Relaxed structures: Im-3m K(111) on P63/mmc BN(0001)

1 cell of K(111) on 9 of BN(0001), with [1-10] along [11-20]; the film is strained by +0.1% and +0.1% in the plane and +0.1% along its normal. The learned potential PET-MAD placed the film on the substrate, for up to three pairs of terminations. DFT then relaxed up to 6 Å on each side of the interface, with the rest of the substrate held and the rest of the film rigid, and the same atoms of each slab alone.

The strained slab of Im-3m K(111) alone (K8), relaxed in r2SCAN+rVV10:
8
Lattice="7.5069 0 0 -3.7534 6.5011 0 0 0 24" pbc="T T F"
K 4.983 3.989 6.94
K 1.216 1.805 8.204
K 1.222 6.132 9.603
K 4.977 3.945 11.345
K 1.225 1.77 12.654
K 1.223 6.103 14.413
K 4.974 3.936 15.739
K 1.224 1.771 17.06
